Relaxed structures from a DFT study of interstitial Ni at the Si core of the basal 90° Shockley partial in SiC (P63mc)

They can include metastable forms and reference structures, such as a clean host or a free molecule. Learned potentials proposed many of the starting structures, and made any amorphous part.

The defect in the dipole's cell (C448NiSi448), relaxed in r2SCAN:
897
Lattice="19.5527 -20.1928 -1.5565 17.7566 20.1928 1.5522 0 0 12.3107" pbc="T T T"
Si 8.974 -2.386 -0.185
C 8.889 -5.503 -0.063
C 17.582 -17.965 -0.014
Si 19.373 -17.342 -0.01
C 19.457 -15.449 -0.011
Si 15.941 -14.794 -0.012
Si 21.245 -14.824 -0.012
C 15.971 -12.903 -0.012
C 21.284 -12.922 -0.013
Si 14.207 -12.273 -0.012
Si 19.513 -12.288 -0.012
Si 24.853 -12.312 -0.02
C 14.205 -10.399 -0.013
C 19.521 -10.396 -0.012
C 24.865 -10.401 -0.015
Si 12.429 -9.788 -0.014
Si 17.743 -9.765 -0.011
Si 23.084 -9.759 -0.012
Si 28.434 -9.764 -0.017
C 12.411 -7.914 -0.019
C 17.72 -7.872 -0.01
C 23.075 -7.848 -0.01
C 28.443 -7.836 -0.011
Si 8.883 -7.352 -0.035
Si 14.171 -7.281 -0.012
Si 19.489 -7.242 -0.009
Si 24.858 -7.205 -0.008
Si 30.236 -7.209 -0.018
C 14.129 -5.404 -0.009
C 19.434 -5.352 -0.007
C 24.829 -5.295 -0.001
C 30.263 -5.292 -0.022
Si 10.644 -4.886 -0.019
Si 5.409 -4.812 -0.022
Si 15.873 -4.747 -0.006
Si 21.199 -4.708 -0.008
Si 32.084 -4.691 -0.012
Si 26.618 -4.627 0.03
C 10.652 -3.055 -0.009
C 5.491 -2.926 -0.019
C 15.772 -2.856 0.001
C 21.079 -2.812 -0.007
C 32.169 -2.785 -0.016
Si 13.987 -2.253 0.003
Si 3.791 -2.238 0.01
Si 19.26 -2.197 -0.003
Si 24.642 -2.119 0.021
Si 30.385 -2.109 -0.026
C 13.783 -0.366 0.027
C 19.05 -0.312 -0.001
C 36.013 -0.303 -0.007
C 26.564 -2.693 0.096
C 4.055 -0.346 0.071
Si 5.933 0.243 0.122
Si 11.99 0.229 0.071
Si 27.166 0.544 0.393
Si 9.405 0.204 1.201
C 8.072 -3.027 1.362
Si 25.073 0.537 1.422
C 8.967 2.095 1.412
C 20.233 -17.98 1.533
C 22.121 -15.467 1.529
C 16.808 -15.431 1.526
Si 23.921 -14.852 1.521
Si 18.586 -14.808 1.526
C 13.327 -12.88 1.527
C 18.624 -12.912 1.526
C 23.954 -12.941 1.52
Si 16.858 -12.28 1.526
Si 22.179 -12.297 1.525
C 11.55 -10.407 1.526
C 16.86 -10.397 1.526
C 22.191 -10.396 1.526
C 27.54 -10.412 1.521
Si 9.773 -9.805 1.523
Si 15.085 -9.774 1.526
Si 20.408 -9.763 1.528
Si 25.761 -9.758 1.524
C 9.765 -7.941 1.511
C 15.063 -7.892 1.525
C 20.39 -7.863 1.529
C 25.763 -7.837 1.529
Si 11.529 -7.323 1.525
Si 16.823 -7.256 1.529
Si 22.167 -7.228 1.529
Si 27.55 -7.193 1.533
C 6.256 -5.455 1.515
C 11.508 -5.462 1.529
C 16.771 -5.37 1.532
C 22.117 -5.333 1.532
C 27.559 -5.274 1.544
Si 8.029 -4.876 1.457
Si 13.241 -4.786 1.529
Si 18.525 -4.726 1.532
Si 23.891 -4.68 1.535
Si 29.386 -4.659 1.531
C 2.89 -2.871 1.541
C 13.166 -2.895 1.541
C 18.409 -2.833 1.536
C 23.773 -2.785 1.541
C 29.458 -2.761 1.532
Si 6.373 -2.358 1.526
Si 11.395 -2.31 1.526
Si 16.607 -2.216 1.542
Si 21.935 -2.175 1.536
Si 33.122 -2.174 1.527
C 21.685 -0.293 1.534
C 33.363 -0.28 1.5
Si 19.888 0.328 1.542
Si 35.164 0.337 1.524
Si 29.931 0.396 1.523
C 14.381 2.178 1.55
C 19.723 2.221 1.543
Si 5.183 2.796 1.544
Si 10.752 2.757 1.515
Si 16.152 2.822 1.546
Si 21.467 2.866 1.542
Si 31.861 2.896 1.543
C 5.249 4.696 1.535
C 10.688 4.659 1.53
C 16.067 4.713 1.542
C 21.395 4.751 1.546
C 31.923 4.782 1.542
Si 7.057 5.306 1.508
Si 12.469 5.315 1.539
Si 17.837 5.356 1.543
Si 28.426 5.462 1.548
C 7.078 7.228 1.526
C 12.444 7.226 1.54
C 17.798 7.251 1.543
C 23.118 7.285 1.547
C 28.426 7.326 1.542
Si 10.655 7.852 1.537
Si 16.013 7.87 1.542
Si 21.341 7.889 1.544
Si 26.651 7.92 1.548
C 10.659 9.77 1.54
C 16.007 9.765 1.543
C 21.328 9.767 1.542
C 26.644 9.78 1.538
Si 14.23 10.401 1.543
Si 19.558 10.397 1.543
Si 24.867 10.385 1.54
C 14.252 12.308 1.545
C 19.572 12.288 1.544
C 24.866 12.252 1.535
Si 16.041 12.929 1.545
Si 21.347 12.899 1.541
C 16.097 14.824 1.548
C 21.39 14.781 1.542
Si 17.893 15.45 1.548
Si 27.663 -2.094 1.608
C 11.154 -0.421 1.592
C 1.346 -0.317 1.55
C 16.388 -0.331 1.559
Si 3.153 0.302 1.567
Si 14.568 0.285 1.583
C 3.354 2.194 1.55
C 30.087 2.29 1.557
C 24.908 2.391 1.555
Si 26.661 2.997 1.603
C 26.664 4.852 1.573
Si 23.145 5.406 1.552
C 18.006 17.346 1.554
Si 16.258 17.995 1.551
C 28.164 -0.24 1.735
C 6.745 -0.523 1.758
C 8.277 -0.527 2.471
Si 8.808 -2.357 2.905
Si 8.882 -7.339 3.045
C 8.878 -5.479 3.019
Si 10.617 -4.83 3.049
Si 24.68 -2.121 3.049
C 24.401 -0.238 3.008
C 30.822 -0.248 3.015
Si 7.942 2.718 2.971
C 7.955 4.641 3.025
C 17.577 -17.964 3.065
Si 19.368 -17.341 3.069
C 19.454 -15.448 3.066
Si 15.952 -14.78 3.066
Si 21.242 -14.823 3.065
C 15.978 -12.895 3.066
C 21.283 -12.921 3.064
Si 14.21 -12.274 3.067
Si 19.512 -12.288 3.065
Si 24.855 -12.314 3.057
C 14.207 -10.401 3.066
C 19.52 -10.396 3.066
C 24.867 -10.402 3.063
Si 12.432 -9.792 3.064
Si 17.742 -9.766 3.066
Si 23.084 -9.759 3.065
Si 28.434 -9.764 3.062
C 12.418 -7.924 3.059
C 17.719 -7.874 3.067
C 23.076 -7.848 3.067
C 28.444 -7.837 3.07
Si 14.173 -7.282 3.063
Si 19.488 -7.242 3.068
Si 24.859 -7.204 3.068
Si 30.236 -7.209 3.073
C 14.132 -5.405 3.064
C 19.433 -5.353 3.071
C 24.832 -5.294 3.069
C 30.265 -5.292 3.081
Si 5.409 -4.817 3.064
Si 15.872 -4.745 3.071
Si 21.198 -4.709 3.071
Si 32.09 -4.698 3.073
Si 26.622 -4.626 3.071
C 5.496 -2.94 3.072
C 10.574 -2.936 3.056
C 15.768 -2.852 3.078
C 21.077 -2.817 3.073
C 32.186 -2.803 3.077
C 26.572 -2.694 3.072
Si 3.786 -2.248 3.08
Si 13.977 -2.247 3.085
Si 19.26 -2.199 3.075
Si 30.416 -2.112 3.069
C 13.697 -0.365 3.14
C 3.973 -0.35 3.109
C 19.04 -0.315 3.074
C 36.003 -0.302 3.075
Si 5.766 0.24 3.146
Si 0.505 0.321 3.093
Si 17.243 0.311 3.086
Si 22.549 0.359 3.052
Si 32.566 0.362 3.052
C 6.069 2.131 3.067
C 11.662 2.12 3.086
C 17.069 2.205 3.082
C 22.353 2.247 3.083
C 32.714 2.256 3.075
C 27.529 2.379 3.144
Si 2.489 2.83 3.092
Si 13.452 2.783 3.089
Si 18.824 2.844 3.08
Si 24.069 2.932 3.105
Si 34.488 2.872 3.075
Si 29.279 3.002 3.091
C 13.377 4.681 3.08
C 18.74 4.731 3.081
C 24.03 4.804 3.102
C 29.301 4.854 3.081
Si 9.759 5.278 3.064
Si 15.157 5.335 3.082
Si 20.5 5.375 3.083
Si 31.072 5.439 3.081
Si 25.781 5.451 3.106
C 9.758 7.207 3.074
C 15.122 7.239 3.081
C 20.462 7.264 3.083
C 25.769 7.316 3.09
Si 7.978 7.861 3.068
Si 13.333 7.86 3.081
Si 18.683 7.879 3.082
Si 23.993 7.907 3.086
Si 29.311 7.922 3.081
C 13.333 9.766 3.082
C 18.672 9.766 3.081
C 23.983 9.773 3.079
Si 11.554 10.417 3.08
Si 16.899 10.399 3.082
Si 22.211 10.392 3.081
C 11.57 12.341 3.083
C 16.919 12.297 3.083
C 22.217 12.272 3.08
Si 13.368 12.95 3.083
Si 18.7 12.918 3.083
Si 23.99 12.869 3.073
C 18.754 14.808 3.086
C 13.414 14.85 3.084
Si 20.54 15.428 3.084
Si 15.224 15.467 3.086
C 15.332 17.365 3.088
Si 18.913 17.979 3.094
Si 11.819 0.22 3.187
Si 27.879 0.564 3.434
Si 8.339 0.213 4.293
C 8.057 -3.006 4.495
Si 29.97 0.544 4.473
C 8.796 2.081 4.502
C 20.232 -17.978 4.606
Si 22.039 -17.36 4.61
C 22.12 -15.465 4.603
C 16.807 -15.433 4.605
Si 23.92 -14.851 4.596
Si 18.586 -14.809 4.606
C 13.326 -12.883 4.606
C 18.624 -12.913 4.605
C 23.954 -12.94 4.596
Si 16.858 -12.279 4.606
Si 22.179 -12.297 4.601
C 11.55 -10.407 4.603
C 16.86 -10.396 4.606
C 22.191 -10.396 4.603
C 27.539 -10.414 4.598
Si 9.773 -9.806 4.598
Si 15.085 -9.772 4.604
Si 20.409 -9.762 4.605
Si 25.761 -9.758 4.602
C 9.765 -7.943 4.584
C 15.062 -7.889 4.604
C 20.392 -7.861 4.607
C 25.761 -7.836 4.606
Si 11.528 -7.321 4.589
Si 16.823 -7.255 4.606
Si 22.169 -7.225 4.607
Si 27.546 -7.187 4.608
C 6.257 -5.461 4.597
C 11.507 -5.457 4.582
C 16.77 -5.37 4.609
C 22.124 -5.327 4.608
C 27.538 -5.257 4.617
Si 8.021 -4.867 4.556
Si 13.247 -4.797 4.603
Si 18.524 -4.726 4.61
Si 23.902 -4.672 4.606
Si 29.341 -4.61 4.606
C 2.892 -2.865 4.621
C 13.18 -2.917 4.613
C 18.407 -2.834 4.613
C 23.809 -2.77 4.604
C 29.341 -2.634 4.602
Si 11.414 -2.363 4.626
Si 6.377 -2.299 4.608
Si 16.608 -2.216 4.617
Si 21.948 -2.173 4.605
Si 33.132 -2.174 4.607
C 1.361 -0.317 4.64
C 16.401 -0.331 4.624
C 21.686 -0.293 4.581
C 33.362 -0.281 4.607
Si 14.593 0.287 4.64
Si 19.887 0.328 4.602
Si 35.161 0.338 4.617
Si 25.117 0.385 4.605
C 3.369 2.188 4.634
C 14.396 2.181 4.623
C 19.718 2.221 4.618
C 24.961 2.287 4.634
C 30.147 2.395 4.618
Si 10.683 2.684 4.598
Si 5.203 2.781 4.627
Si 16.16 2.825 4.621
Si 21.461 2.866 4.619
Si 31.896 2.939 4.615
C 10.655 4.619 4.61
C 5.256 4.686 4.615
C 16.071 4.714 4.62
C 21.393 4.752 4.621
C 26.663 4.843 4.645
C 31.944 4.812 4.618
Si 7.064 5.293 4.587
Si 12.452 5.295 4.616
Si 17.84 5.357 4.62
Si 23.14 5.419 4.628
Si 28.428 5.453 4.63
C 7.08 7.22 4.603
C 12.436 7.215 4.617
C 17.799 7.252 4.62
C 23.114 7.293 4.624
C 28.427 7.321 4.622
Si 10.653 7.853 4.614
Si 16.014 7.87 4.62
Si 21.339 7.892 4.622
Si 26.651 7.918 4.626
C 10.659 9.77 4.617
C 16.007 9.765 4.62
C 21.327 9.769 4.62
C 26.644 9.778 4.616
Si 14.23 10.404 4.62
Si 19.557 10.397 4.621
Si 24.868 10.387 4.617
C 14.252 12.311 4.622
C 19.571 12.287 4.622
C 24.867 12.257 4.612
Si 16.041 12.93 4.622
Si 21.346 12.899 4.62
C 16.097 14.825 4.624
C 21.389 14.779 4.621
Si 17.893 15.451 4.626
C 18.006 17.349 4.632
Si 16.256 17.995 4.629
Si 27.382 -2.071 4.66
C 6.594 -0.403 4.687
Si 3.181 0.298 4.666
Si 26.672 2.984 4.669
C 11.024 -0.534 4.836
C 26.892 -0.241 4.768
C 9.482 -0.554 5.513
Si 8.974 -2.386 5.97
C 17.581 -17.964 6.141
Si 19.372 -17.342 6.146
C 19.456 -15.449 6.144
Si 15.942 -14.792 6.143
Si 21.245 -14.824 6.143
C 15.972 -12.902 6.143
C 21.284 -12.922 6.142
Si 14.209 -12.27 6.143
Si 19.513 -12.288 6.143
Si 24.853 -12.312 6.135
C 14.206 -10.398 6.142
C 19.52 -10.396 6.143
C 24.865 -10.402 6.14
Si 12.43 -9.787 6.141
Si 17.742 -9.765 6.144
Si 23.083 -9.759 6.142
Si 28.434 -9.765 6.138
C 12.411 -7.914 6.136
C 17.719 -7.872 6.145
C 23.074 -7.849 6.145
C 28.444 -7.838 6.143
Si 8.883 -7.352 6.12
Si 14.171 -7.281 6.143
Si 19.488 -7.242 6.146
Si 24.857 -7.206 6.145
Si 30.236 -7.21 6.136
C 8.889 -5.503 6.092
C 14.129 -5.404 6.146
C 19.434 -5.352 6.147
C 24.827 -5.296 6.149
C 30.263 -5.294 6.131
Si 10.644 -4.886 6.136
Si 5.409 -4.812 6.134
Si 15.873 -4.747 6.149
Si 21.198 -4.708 6.146
Si 32.083 -4.69 6.141
C 10.652 -3.055 6.146
C 5.491 -2.926 6.136
C 21.078 -2.813 6.143
C 32.169 -2.783 6.135
Si 19.26 -2.198 6.149
Si 30.383 -2.106 6.121
C 24.221 -0.272 6.098
C 36.013 -0.303 6.149
C 30.64 -0.211 6.082
Si 22.483 0.349 6.13
Si 32.497 0.374 6.125
C 11.688 2.121 6.141
Si 7.953 2.722 6.09
C 7.958 4.644 6.125
Si 9.759 5.282 6.144
Si 7.978 7.86 6.145
Si 26.62 -4.638 6.173
C 15.772 -2.856 6.156
C 26.569 -2.716 6.221
Si 13.987 -2.253 6.158
Si 3.791 -2.238 6.166
Si 24.645 -2.119 6.175
C 13.783 -0.366 6.183
C 4.056 -0.346 6.226
C 19.05 -0.312 6.153
Si 11.99 0.229 6.226
Si 0.501 0.323 6.167
Si 17.237 0.311 6.166
C 6.1 2.14 6.183
C 17.066 2.204 6.163
C 22.346 2.247 6.153
C 32.701 2.259 6.154
C 27.531 2.38 6.209
Si 13.464 2.794 6.153
Si 18.823 2.842 6.159
Si 24.067 2.939 6.154
Si 34.484 2.869 6.157
Si 29.279 2.962 6.169
C 13.382 4.688 6.155
C 18.74 4.73 6.159
C 24.028 4.807 6.159
C 29.3 4.832 6.167
Si 15.16 5.338 6.156
Si 20.5 5.374 6.16
Si 25.783 5.447 6.179
Si 31.068 5.432 6.159
C 9.759 7.209 6.151
C 15.124 7.24 6.158
C 20.463 7.263 6.16
C 25.77 7.314 6.166
Si 13.335 7.859 6.155
Si 18.683 7.879 6.16
Si 23.994 7.905 6.163
Si 29.312 7.924 6.159
C 13.335 9.764 6.157
C 18.672 9.766 6.16
C 23.983 9.772 6.157
Si 11.556 10.412 6.157
Si 16.898 10.399 6.16
Si 22.211 10.391 6.158
C 11.576 12.329 6.161
C 16.919 12.298 6.161
C 22.217 12.271 6.157
Si 13.37 12.947 6.162
Si 18.7 12.919 6.161
Si 23.991 12.867 6.152
C 13.419 14.847 6.166
C 18.754 14.809 6.163
Si 20.54 15.43 6.163
Si 15.227 15.466 6.165
C 15.338 17.364 6.168
Si 18.915 17.98 6.174
Si 5.933 0.243 6.277
Si 27.172 0.568 6.461
Si 9.405 0.204 7.356
C 8.072 -3.027 7.518
Si 25.091 0.557 7.509
Si 8.029 -4.876 7.612
C 8.968 2.095 7.568
C 20.233 -17.98 7.688
C 22.121 -15.467 7.684
C 16.808 -15.431 7.682
Si 23.921 -14.852 7.676
Si 18.586 -14.808 7.682
C 13.329 -12.875 7.683
C 18.624 -12.912 7.682
C 23.954 -12.941 7.676
Si 16.858 -12.28 7.681
Si 22.179 -12.297 7.68
C 11.55 -10.407 7.681
C 16.86 -10.397 7.682
C 22.19 -10.397 7.681
C 27.54 -10.412 7.676
Si 9.773 -9.805 7.678
Si 15.085 -9.774 7.682
Si 20.408 -9.764 7.683
Si 25.76 -9.759 7.679
C 9.765 -7.941 7.666
C 15.063 -7.891 7.681
C 20.389 -7.865 7.684
C 25.762 -7.838 7.683
Si 11.529 -7.323 7.681
Si 16.823 -7.256 7.684
Si 22.164 -7.231 7.684
Si 27.55 -7.196 7.686
C 6.256 -5.455 7.67
C 11.508 -5.462 7.684
C 16.771 -5.37 7.687
C 22.114 -5.338 7.686
C 27.558 -5.28 7.695
Si 13.241 -4.786 7.685
Si 18.525 -4.726 7.687
Si 23.887 -4.69 7.685
Si 29.389 -4.667 7.685
C 2.89 -2.871 7.696
C 13.166 -2.895 7.697
C 18.41 -2.833 7.69
C 23.754 -2.799 7.683
C 29.475 -2.77 7.681
Si 6.373 -2.358 7.681
Si 11.395 -2.31 7.681
Si 16.608 -2.216 7.697
Si 21.925 -2.175 7.685
Si 33.12 -2.173 7.68
Si 27.685 -2.136 7.701
C 11.154 -0.421 7.747
C 1.346 -0.317 7.705
C 16.389 -0.33 7.714
C 21.683 -0.292 7.685
C 33.362 -0.28 7.655
Si 3.153 0.302 7.722
Si 14.568 0.285 7.738
Si 19.887 0.329 7.695
Si 35.163 0.337 7.679
Si 29.921 0.405 7.682
C 3.354 2.194 7.706
C 14.381 2.178 7.705
C 19.722 2.222 7.697
C 30.087 2.299 7.713
C 24.916 2.395 7.707
Si 5.183 2.796 7.699
Si 10.752 2.757 7.67
Si 16.152 2.822 7.701
Si 21.466 2.868 7.695
Si 31.862 2.899 7.698
Si 26.671 2.997 7.749
C 5.249 4.696 7.69
C 10.688 4.659 7.685
C 16.067 4.713 7.698
C 21.395 4.752 7.7
C 31.925 4.785 7.698
C 26.668 4.853 7.726
Si 7.057 5.306 7.663
Si 12.47 5.315 7.694
Si 17.837 5.356 7.698
Si 23.147 5.406 7.707
Si 28.429 5.466 7.702
C 7.078 7.228 7.681
C 12.444 7.226 7.695
C 17.798 7.251 7.698
C 23.118 7.285 7.702
C 28.427 7.329 7.697
Si 10.655 7.852 7.692
Si 16.013 7.87 7.698
Si 21.341 7.888 7.699
Si 26.651 7.919 7.703
C 10.659 9.77 7.696
C 16.007 9.765 7.698
C 21.329 9.766 7.697
C 26.644 9.78 7.693
Si 14.23 10.401 7.698
Si 19.558 10.397 7.698
Si 24.867 10.385 7.695
C 14.252 12.308 7.701
C 19.572 12.287 7.699
C 24.866 12.252 7.69
Si 16.041 12.929 7.701
Si 21.347 12.899 7.697
C 16.097 14.824 7.703
C 21.39 14.781 7.698
Si 17.893 15.45 7.704
C 18.006 17.346 7.71
Si 16.258 17.995 7.706
C 28.152 -0.233 7.836
C 6.745 -0.523 7.913
C 8.277 -0.527 8.626
Ni 26.28 -0.707 8.848
Si 8.808 -2.357 9.061
Si 7.942 2.718 9.126
C 17.577 -17.964 9.22
Si 19.368 -17.341 9.224
C 19.454 -15.448 9.222
Si 15.953 -14.779 9.222
Si 21.242 -14.823 9.221
C 15.979 -12.895 9.222
C 21.283 -12.922 9.219
Si 14.21 -12.273 9.223
Si 19.512 -12.288 9.221
Si 24.855 -12.314 9.213
C 14.208 -10.401 9.222
C 19.52 -10.397 9.222
C 24.867 -10.403 9.218
Si 12.432 -9.792 9.219
Si 17.741 -9.766 9.222
Si 23.084 -9.76 9.22
Si 28.433 -9.764 9.218
C 12.418 -7.924 9.214
C 17.718 -7.874 9.223
C 23.074 -7.85 9.223
C 28.443 -7.836 9.227
Si 8.882 -7.339 9.2
Si 14.173 -7.282 9.218
Si 19.487 -7.243 9.224
Si 24.857 -7.207 9.222
Si 30.236 -7.211 9.23
C 8.878 -5.479 9.175
C 14.132 -5.405 9.219
C 19.433 -5.353 9.226
C 24.828 -5.298 9.223
C 30.265 -5.294 9.238
Si 5.409 -4.818 9.22
Si 10.617 -4.83 9.204
Si 15.873 -4.745 9.226
Si 21.197 -4.711 9.226
Si 32.089 -4.698 9.228
Si 26.621 -4.635 9.224
C 5.496 -2.94 9.228
C 10.574 -2.936 9.211
C 15.768 -2.852 9.233
C 21.076 -2.817 9.228
C 32.185 -2.802 9.233
Si 3.786 -2.248 9.235
Si 13.978 -2.247 9.241
Si 19.259 -2.199 9.231
Si 24.591 -2.155 9.213
Si 30.416 -2.113 9.223
C 19.042 -0.314 9.229
C 36.003 -0.302 9.229
C 24.332 -0.242 9.203
C 30.816 -0.248 9.167
Si 0.505 0.321 9.248
Si 17.244 0.312 9.242
Si 22.539 0.369 9.202
Si 32.564 0.362 9.205
C 6.069 2.131 9.222
C 11.662 2.12 9.241
C 17.068 2.205 9.237
C 22.347 2.253 9.237
C 32.713 2.257 9.231
Si 2.489 2.83 9.247
Si 13.452 2.782 9.245
Si 18.823 2.844 9.235
Si 34.488 2.872 9.231
Si 29.291 3.02 9.248
C 7.955 4.641 9.181
C 13.377 4.681 9.235
C 18.74 4.731 9.236
C 29.308 4.867 9.238
Si 9.759 5.278 9.22
Si 15.157 5.335 9.237
Si 20.5 5.375 9.238
Si 31.076 5.445 9.236
C 9.759 7.207 9.229
C 15.122 7.239 9.237
C 20.463 7.264 9.238
C 25.77 7.314 9.245
Si 7.978 7.861 9.224
Si 13.333 7.86 9.236
Si 18.683 7.879 9.237
Si 23.994 7.906 9.241
Si 29.312 7.923 9.237
C 13.333 9.766 9.237
C 18.672 9.766 9.237
C 23.983 9.772 9.235
Si 11.554 10.417 9.235
Si 16.899 10.399 9.237
Si 22.211 10.392 9.236
C 11.57 12.341 9.239
C 16.919 12.298 9.239
C 22.217 12.271 9.235
Si 18.7 12.918 9.239
Si 23.99 12.869 9.228
Si 13.367 12.95 9.238
C 18.754 14.808 9.241
C 13.413 14.851 9.239
Si 20.54 15.428 9.239
Si 15.223 15.467 9.241
C 15.33 17.366 9.243
Si 18.913 17.979 9.249
C 26.616 -2.736 9.25
C 13.697 -0.365 9.295
C 3.973 -0.35 9.265
Si 5.766 0.24 9.301
Si 11.819 0.22 9.342
C 27.542 2.417 9.308
Si 24.069 2.928 9.255
C 24.031 4.802 9.257
Si 25.783 5.448 9.261
Si 27.893 0.628 9.634
Si 8.339 0.213 10.448
Si 29.986 0.544 10.63
C 9.766 -7.943 10.739
Si 11.528 -7.321 10.744
C 11.507 -5.457 10.737
Si 8.021 -4.867 10.711
C 8.057 -3.006 10.651
C 21.687 -0.29 10.739
C 8.796 2.081 10.657
Si 7.064 5.293 10.742
C 20.232 -17.978 10.762
Si 22.039 -17.36 10.765
C 22.12 -15.465 10.758
C 16.807 -15.433 10.761
Si 23.92 -14.851 10.751
Si 18.586 -14.809 10.762
C 13.324 -12.886 10.761
C 18.624 -12.913 10.761
C 23.954 -12.94 10.752
Si 16.858 -12.28 10.762
Si 22.179 -12.297 10.757
C 11.55 -10.407 10.758
C 16.86 -10.396 10.762
C 22.19 -10.397 10.759
C 27.539 -10.413 10.754
Si 9.773 -9.806 10.753
Si 15.085 -9.772 10.76
Si 20.408 -9.763 10.76
Si 25.761 -9.758 10.757
C 15.062 -7.889 10.759
C 20.391 -7.862 10.762
C 25.761 -7.835 10.762
Si 16.823 -7.255 10.762
Si 22.167 -7.228 10.762
Si 27.545 -7.184 10.766
C 6.257 -5.461 10.752
C 16.77 -5.37 10.764
C 22.121 -5.332 10.765
C 27.535 -5.25 10.777
Si 13.247 -4.797 10.759
Si 18.524 -4.726 10.766
Si 23.9 -4.685 10.768
Si 29.341 -4.612 10.763
C 2.892 -2.865 10.776
C 13.181 -2.917 10.768
C 18.408 -2.833 10.769
C 23.792 -2.786 10.779
C 29.352 -2.635 10.766
Si 11.414 -2.363 10.781
Si 6.377 -2.299 10.764
Si 16.609 -2.216 10.773
Si 21.937 -2.171 10.765
Si 33.131 -2.174 10.763
C 6.594 -0.403 10.843
C 1.361 -0.317 10.796
C 16.402 -0.331 10.78
C 33.362 -0.281 10.76
Si 3.181 0.298 10.822
Si 14.593 0.287 10.796
Si 19.887 0.329 10.76
Si 35.161 0.338 10.771
Si 25.091 0.402 10.794
C 3.369 2.188 10.789
C 14.397 2.181 10.778
C 19.717 2.222 10.773
C 24.959 2.293 10.791
C 30.147 2.396 10.778
Si 10.683 2.684 10.754
Si 5.203 2.781 10.782
Si 16.16 2.825 10.776
Si 21.459 2.868 10.773
Si 31.898 2.941 10.773
Si 26.67 2.985 10.836
C 10.655 4.619 10.765
C 5.257 4.686 10.77
C 16.072 4.714 10.775
C 21.392 4.754 10.777
C 26.662 4.843 10.807
C 31.944 4.813 10.774
Si 12.452 5.295 10.771
Si 17.84 5.357 10.775
Si 23.14 5.419 10.782
Si 28.427 5.454 10.787
C 7.08 7.22 10.759
C 12.436 7.215 10.773
C 17.799 7.252 10.776
C 23.114 7.293 10.779
C 28.427 7.321 10.778
Si 10.653 7.853 10.769
Si 16.014 7.87 10.775
Si 21.339 7.892 10.777
Si 26.651 7.918 10.781
C 10.658 9.771 10.773
C 16.007 9.765 10.775
C 21.327 9.768 10.775
C 26.644 9.777 10.771
Si 14.23 10.404 10.775
Si 19.557 10.397 10.776
Si 24.868 10.387 10.772
C 14.252 12.311 10.777
C 19.571 12.287 10.777
C 24.867 12.256 10.767
Si 16.041 12.93 10.778
Si 21.346 12.898 10.775
C 16.096 14.825 10.78
C 21.389 14.779 10.776
Si 17.893 15.451 10.781
C 18.005 17.349 10.787
Si 16.255 17.995 10.784
Si 27.413 -2.087 10.853
C 11.024 -0.534 10.991
C 26.905 -0.228 10.995
C 9.482 -0.554 11.668
C 30.649 -0.216 12.234
Si 7.953 2.722 12.245
C 24.225 -0.264 12.284
Si 0.501 0.323 12.322
Si 17.238 0.311 12.322
Si 22.481 0.351 12.292
Si 32.502 0.373 12.28
C 6.099 2.14 12.338
C 11.688 2.121 12.297
C 17.066 2.204 12.318
C 22.344 2.248 12.308
C 32.703 2.258 12.31
Si 13.464 2.795 12.308
Si 18.823 2.842 12.315
Si 24.063 2.939 12.314
Si 34.485 2.869 12.313
Si 29.27 2.951 12.332
C 7.958 4.644 12.28
C 13.382 4.688 12.311
C 18.74 4.73 12.315
C 24.027 4.807 12.315
C 29.295 4.823 12.323
Si 9.759 5.282 12.299
Si 15.16 5.338 12.312
Si 20.5 5.374 12.317
Si 25.781 5.449 12.337
Si 31.065 5.428 12.315
C 9.759 7.209 12.307
C 15.124 7.24 12.313
C 20.463 7.263 12.316
C 25.769 7.315 12.323
Si 7.978 7.861 12.301
Si 13.335 7.859 12.31
Si 18.683 7.879 12.315
Si 23.993 7.906 12.318
Si 29.311 7.924 12.315
C 13.334 9.764 12.312
C 18.672 9.766 12.315
C 23.983 9.772 12.312
Si 11.556 10.412 12.313
Si 16.898 10.399 12.315
Si 22.211 10.391 12.314
C 11.576 12.329 12.317
C 16.919 12.298 12.316
C 22.217 12.271 12.313
Si 13.37 12.947 12.318
Si 18.7 12.919 12.316
Si 23.991 12.867 12.308
C 13.419 14.847 12.321
C 18.754 14.809 12.318
Si 20.54 15.43 12.318
Si 15.226 15.466 12.32
C 15.337 17.364 12.323
Si 18.914 17.98 12.329
C 27.515 2.359 12.386
